Relaxed surfaces of Ba4As2Pd (I-42d)

Miller indices refer to the conventional cell with roughly a = 9.9 Å, c = 9.9 Å. A slab's termination, or an adsorbate's site, needn't be the most stable one. Unless it was free, the lattice is the bulk crystal's, which may come from another functional.

A (001) slab (12 As, 24 Ba and 6 Pd atoms), relaxed in r2SCAN+rVV10 with the first 20 atoms held:
42
Lattice="9.852 0 0 0 9.852 0 0 0 30.5781" pbc="T T F"
Ba 0.704 1.785 12.174
Ba 9.148 8.067 12.174
As 7.389 1.239 12.826
As 2.463 8.613 12.826
Ba 4.222 1.785 13.478
Ba 5.63 8.067 13.478
Pd 4.926 4.926 14.058
Ba 8.067 4.222 14.637
Ba 1.785 5.63 14.637
As 1.239 2.463 15.289
As 8.613 7.389 15.289
Ba 8.067 0.704 15.941
Ba 1.785 9.148 15.941
Pd 4.926 0 16.521
Ba 4.222 3.141 17.1
Ba 5.63 6.711 17.1
As 7.389 3.687 17.752
As 2.463 6.165 17.752
Ba 0.704 3.141 18.404
Ba 9.148 6.711 18.404
Ba 1.489 2.032 8.02
Ba 8.665 6.567 8.524
As 9.071 3.532 9.251
Pd 0.326 9.24 9.251
Ba 7.12 0.818 9.672
Ba 3.413 9.126 9.914
As 3.835 2.431 10.192
As 6.128 7.425 10.257
Ba 2.785 5.475 10.925
Ba 6.519 4.264 11.139
Pd 9.769 4.852 11.347
Pd 9.769 0.074 19.231
Ba 6.519 0.662 19.439
Ba 2.785 9.303 19.653
As 6.128 7.353 20.321
As 3.835 2.495 20.386
Ba 3.413 5.652 20.664
Ba 7.12 4.108 20.906
As 9.071 1.394 21.327
Pd 0.326 5.537 21.327
Ba 8.665 8.211 22.054
Ba 1.489 2.894 22.558

A (001) slab (12 As, 24 Ba and 6 Pd atoms), relaxed in r2SCAN+rVV10 with the first 17 atoms held:
42
Lattice="9.852 0 0 0 9.852 0 0 0 29.9985" pbc="T T F"
Pd 4.926 0 12.246
Ba 4.222 3.141 12.826
Ba 5.63 6.711 12.826
As 7.389 3.687 13.478
As 2.463 6.165 13.478
Ba 0.704 3.141 14.13
Ba 9.148 6.711 14.13
Pd 0 0 14.709
Ba 6.711 0.704 15.289
Ba 3.141 9.148 15.289
As 3.687 2.463 15.941
As 6.165 7.389 15.941
Ba 6.711 4.222 16.593
Ba 3.141 5.63 16.593
Pd 0 4.926 17.173
Ba 0.704 1.785 17.752
Ba 9.148 8.067 17.752
Ba 0.582 1.756 7.981
Ba 9.27 8.096 7.981
As 7.457 0.863 8.529
As 2.395 8.989 8.529
Ba 4.398 1.819 9.241
Ba 5.454 8.033 9.241
Pd 4.926 4.926 10.024
Ba 7.94 4.13 10.413
Ba 1.912 5.722 10.413
As 1.207 2.602 10.876
As 8.645 7.25 10.876
Ba 8.049 0.575 11.722
Ba 1.803 9.277 11.722
As 7.376 1.234 18.337
As 2.476 8.618 18.337
Ba 4.242 1.862 19.196
Pd 4.926 4.926 19.232
Ba 5.61 7.99 19.196
Ba 7.979 4.316 20.318
Ba 1.872 5.536 20.318
As 0.838 2.511 20.815
As 9.014 7.341 20.815
Ba 7.957 0.413 21.424
Ba 1.895 9.439 21.424
Pd 4.926 0 21.574

A (100) slab (12 As, 24 Ba and 6 Pd atoms), relaxed in r2SCAN+rVV10 with the first 19 atoms held:
42
Lattice="9.852 0 0 0 9.852 0 0 0 30.5779" pbc="T T F"
Pd 4.926 4.926 12.122
Pd 0 7.389 12.122
Ba 8.067 4.346 12.826
Ba 6.711 7.969 12.826
As 7.389 1.232 13.361
Ba 0.704 0.58 13.906
Ba 4.222 1.883 13.906
As 1.239 3.695 14.585
As 3.687 8.621 14.585
Ba 4.222 5.506 15.263
Ba 0.704 6.809 15.263
As 7.389 6.158 15.808
Ba 8.067 3.043 16.343
Ba 6.711 9.273 16.343
Pd 0 0 17.048
Pd 4.926 2.463 17.048
Ba 1.785 3.043 17.752
Ba 3.141 9.273 17.752
As 2.463 6.158 18.287
Ba 1.212 3.026 8.1
As 2.381 5.813 8.657
Ba 5.503 5.7 8.933
Ba 9.229 6.743 9.096
As 8.244 3.712 9.508
As 6.415 8.609 9.694
Ba 5.507 1.829 10.227
Ba 8.957 0.657 10.552
As 2.294 1.385 10.79
Ba 3.157 8.162 11.039
Ba 1.935 4.486 11.576
Ba 5.566 5.483 18.727
Ba 9.213 6.827 18.727
As 8.447 3.74 19.745
As 6.329 8.568 19.743
Ba 9.251 0.507 20.326
Ba 5.523 1.949 20.33
As 2.462 1.227 20.43
Ba 1.597 4.327 21.261
Ba 3.327 7.975 21.256
Pd 4.678 4.983 21.702
Pd 0.247 7.322 21.703
Ba 7.388 6.152 22.042

A (211) slab (12 As, 24 Ba and 6 Pd atoms), relaxed in r2SCAN+rVV10 with the first 16 atoms held:
42
Lattice="8.5321 0 0 0.0001 13.9328 0 0 0 27.8126" pbc="T T F"
Ba 1.741 5.155 11.868
Ba 5.977 7.055 11.922
Ba 3.308 13.043 12.486
Ba 7.574 13.025 12.454
Pd 1.422 1.742 12.957
As 5.692 10.444 12.954
Ba 7.399 3.553 13.901
Ba 3.194 8.62 13.89
As 4.262 5.23 13.966
Pd 0 6.966 13.963
As 5.684 0.871 14.459
As 1.426 11.32 14.472
Ba 3.163 2.649 15.573
Ba 7.46 9.597 15.584
Ba 0.289 0.088 15.944
Ba 4.585 12.121 15.891
Ba 3.547 0.492 8.157
Ba 4.817 5.765 8.587
Ba 0.569 6.12 8.564
As 2.612 3.456 8.927
Pd 6.848 8.203 9.022
Ba 0.081 1.625 9.817
Ba 4.581 10.434 9.81
As 1.622 12.543 9.833
Pd 5.66 13.828 10.139
As 2.848 7.731 10.368
As 7.119 4.398 10.524
Ba 0.36 9.757 10.969
Ba 4.568 2.613 11.512
Ba 6.096 6.126 16.406
Ba 1.988 6.163 16.921
Pd 4.174 8.922 16.945
As 0.027 3.424 17.284
Pd 2.943 13.918 17.839
Ba 5.963 1.366 17.861
Ba 1.488 10.694 18.009
As 7.156 12.166 17.983
As 4.365 4.23 18.527
As 8.22 7.874 18.501
Ba 5.862 9.7 19.346
Ba 2.08 2.295 19.415
Ba 7.209 5.101 19.676

A (112) slab (12 As, 24 Ba and 6 Pd atoms), relaxed in r2SCAN+rVV10 with the first 18 atoms held:
42
Lattice="8.5321 0 0 0 13.9328 0 0 0 27.495" pbc="T T F"
Ba 5.399 1.723 11.551
Ba 1.133 8.727 11.551
Ba 3.916 11.214 11.922
Ba 8.182 13.169 11.922
Ba 2.38 5.206 12.433
Ba 6.646 5.243 12.433
As 0.004 2.618 12.971
As 4.27 7.832 12.971
Ba 2.525 0.764 13.955
Ba 6.791 9.686 13.955
As 1.418 11.315 13.97
As 5.684 13.067 13.97
Pd 4.266 3.483 14.476
Pd 0 6.966 14.476
Ba 6.821 1.76 15.573
Ba 2.555 8.689 15.573
Ba 1.072 4.247 15.944
Ba 5.338 6.202 15.944
Ba 6.507 3.793 8.06
Ba 2.241 6.657 8.06
Ba 0.771 12.002 8.557
Ba 5.037 12.38 8.557
As 7.284 0.754 8.871
As 3.018 9.695 8.871
As 4.104 4.602 9.766
As 8.37 5.847 9.766
Ba 1.273 2.595 9.939
Ba 5.539 7.854 9.939
Pd 7.089 10.643 10.398
Pd 2.823 13.74 10.398
Ba 8.147 12.089 16.775
Ba 3.881 12.294 16.775
As 1.61 1.023 17.002
As 5.876 9.426 17.002
As 7.058 4.35 17.888
As 2.792 6.1 17.888
Ba 4.098 3.008 18.189
Ba 8.364 7.442 18.189
Pd 5.962 0.264 18.257
Pd 1.696 10.185 18.257
Ba 8.225 1.831 19.335
Ba 3.959 8.618 19.335

A (321) slab (16 As, 32 Ba and 8 Pd atoms), relaxed in r2SCAN+rVV10 with the first 27 atoms held:
56
Lattice="8.5321 0 0 -2.8439 21.2828 0 0 0 27.7752" pbc="T T F"
Ba 4.555 8.821 11.814
As 2.84 6.082 11.856
Ba 4.616 0.757 11.976
As 1.418 10.456 12.195
As 2.848 15.767 12.187
Ba 0.464 18.408 12.219
Ba 4.73 18.396 12.184
Pd 5.688 12.162 12.52
Ba 1.741 3.178 12.754
Ba 0.35 13.799 12.762
Ba 5.977 5.033 13.166
Pd -1.422 20.903 13.178
Ba 0.319 7.618 13.286
As -1.418 16.341 13.843
Ba 7.399 1.22 14.447
As 2.84 19.764 14.489
Ba 4.616 14.439 14.609
As 4.262 2.855 14.828
As 5.692 8.166 14.82
Ba -0.958 10.795 14.817
Ba 3.308 10.807 14.852
Pd 0 4.561 15.153
Ba 3.194 6.198 15.395
Ba 1.741 16.859 15.388
Pd 1.422 13.302 15.811
Ba 5.977 18.715 15.799
Ba 3.163 0.017 15.919
Ba 0.669 20.667 8.278
Ba 1.49 16.513 9.157
As 0.141 13.679 9.465
As -1.264 18.376 9.526
As 2.623 2.161 9.571
Ba 4.788 4.522 9.673
Ba 0.583 4.927 9.746
Pd 2.786 19.642 10.032
Ba 0.103 0.168 10.144
Ba -0.847 10.77 10.137
Pd 6.892 7.096 10.577
Ba 3.016 12.724 10.621
Ba 6.191 15.428 10.611
As 7.123 2.819 11.208
As 1.417 8.749 16.348
Ba 7.531 6.787 17.021
As 5.471 12.152 17.023
Ba -1.307 14.983 17.201
As -0.003 0.575 17.427
As 4.325 16.486 17.397
Ba 2.142 3.122 17.646
Pd 0.05 18.272 17.611
Ba 6.108 2.927 17.681
Ba 4.263 8.977 17.84
Ba 3.079 19.67 18.024
Pd 4.699 5.833 18.133
Ba 3.12 13.731 18.284
As 4.069 0.916 18.911
Ba -1.105 20.365 19.575

A (103) slab (16 As, 32 Ba and 8 Pd atoms), relaxed in r2SCAN+rVV10 with the first 25 atoms held:
56
Lattice="9.852 0 0 4.926 15.5773 0 0 0 27.8871" pbc="T T F"
Ba 1.785 0.485 12.19
As 7.389 6.238 12.181
Pd 9.852 10.125 12.184
Ba 5.63 3.163 12.519
Ba 12.993 10.977 12.511
Ba 10.556 6.962 12.627
As 6.165 12.851 12.573
Ba 12.993 14.726 12.636
Pd 4.926 0 12.963
As 2.463 3.887 12.965
Ba 6.711 9.64 12.956
Ba 9.148 3.576 13.756
As 3.687 8.178 14.131
Ba 9.148 12.781 14.506
Pd 9.852 0.779 15.299
Ba 6.711 6.716 15.306
As 12.315 12.469 15.297
Ba 3.141 1.631 15.626
Ba 10.556 9.394 15.635
As 6.165 3.505 15.689
Ba 5.63 13.193 15.743
Ba 3.141 5.379 15.751
Ba 6.711 0.294 16.072
Pd 9.852 6.231 16.078
As 7.389 10.118 16.081
Ba 9.407 0.059 8.478
Ba 11.591 9.614 9.001
As 7.495 15.507 9.127
Ba 7.527 7.798 9.265
Ba 5.615 0.834 9.364
Pd 5.182 3.927 9.419
As 10.768 6.482 9.421
Ba 5.848 12.172 9.535
Ba 8.223 4.483 9.614
Ba 2.162 3.457 9.689
As 12.494 13.323 9.707
As 8.642 10.4 10.062
Pd 4.729 9.341 10.16
Ba 9.374 13.277 10.726
As 8.726 1.823 11
Ba 4.144 6.538 11.287
Ba 4.214 9.807 17.001
As 8.691 14.43 17.385
Ba 9.229 3.371 17.539
Pd 5.022 6.933 18.173
Ba 8.204 7.946 18.436
Ba 11.832 12.835 18.503
As 2.499 3.091 18.591
Ba 0.541 0.049 18.762
Ba 5.606 3.962 18.755
Ba 7.999 11.7 18.777
Pd 5.021 12.569 18.818
As 10.838 9.665 18.876
As 7.358 1.071 19.136
Ba 2.179 6.653 19.286
Ba 4.373 0.643 19.858

A (310) slab (16 As, 32 Ba and 8 Pd atoms), relaxed in r2SCAN+rVV10 with the first 24 atoms held:
56
Lattice="9.852 0 0 -4.926 15.5773 0 0 0 27.459" pbc="T T F"
Ba 7.969 1.883 11.325
Ba 5.506 9.705 11.308
Pd 2.463 7.789 11.412
Ba 5.506 5.873 11.516
Ba -1.883 13.695 11.499
Ba 1.883 10.991 11.737
As 1.232 1.161 11.799
As -1.232 5.06 11.809
Ba 4.346 1.454 12.612
Pd 4.926 12.462 12.97
Ba -0.58 7.893 13.328
As 3.695 4.286 14.131
As 6.158 8.185 14.141
Ba 1.883 13.932 14.203
Ba 0.58 3.474 14.424
Ba -1.883 11.229 14.44
Pd 7.389 1.558 14.528
Ba 3.043 7.464 14.615
Ba -4.346 15.219 14.631
Ba 6.809 4.76 14.853
As 1.232 10.508 14.915
As -1.232 14.407 14.924
Ba 4.346 10.8 15.727
Pd 0 6.231 16.085
Ba -3.352 10.709 7.922
As 1.129 5.179 8.072
Ba 3.271 7.685 8.132
As 8.333 1.24 8.172
Ba 7.798 4.466 8.181
Ba 1.502 1.915 8.314
Pd -2.159 13.959 8.386
Ba 5.346 0.637 8.508
Ba 0.517 12.285 8.643
As 6.331 7.554 8.791
As 3.5 10.988 8.843
Ba -0.468 7.556 9.629
Ba 4.353 14.134 9.772
Pd 4.817 3.175 9.97
As -1.213 10.556 10.913
Ba 1.893 4.528 11.069
As 1.278 14.38 11.08
Ba 4.392 1.704 16.398
Ba 6.654 7.676 17.308
As 1.163 2.166 17.427
Ba 0.602 8.929 17.531
As 3.951 13.449 17.497
Ba 3.349 5.02 17.613
Ba 0.62 12.89 17.56
Ba 7.861 1.009 17.811
Pd -2.291 10.789 17.781
As 6.426 4.204 17.964
As 3.648 8.375 18.052
Ba -2.844 14.68 18.067
Ba -0.479 4.579 18.651
Pd 0.08 15.471 18.851
Ba 4.928 11.002 19.353
